Relaxed crystal structures

NiTeO4 (P2/c), relaxed in r2SCAN:
{"group": "P2/c", "cell": {"a": 4.611, "b": 5.565, "c": 5.034, "beta": 92.31}, "sites": [["Ni", "2f", 0.5, 0.6505, 0.25], ["Te", "2e", 0, 0.1682, 0.25], ["O", "4g", 0.2227, 0.1056, 0.9298], ["O", "4g", 0.2622, 0.3835, 0.4095]]}
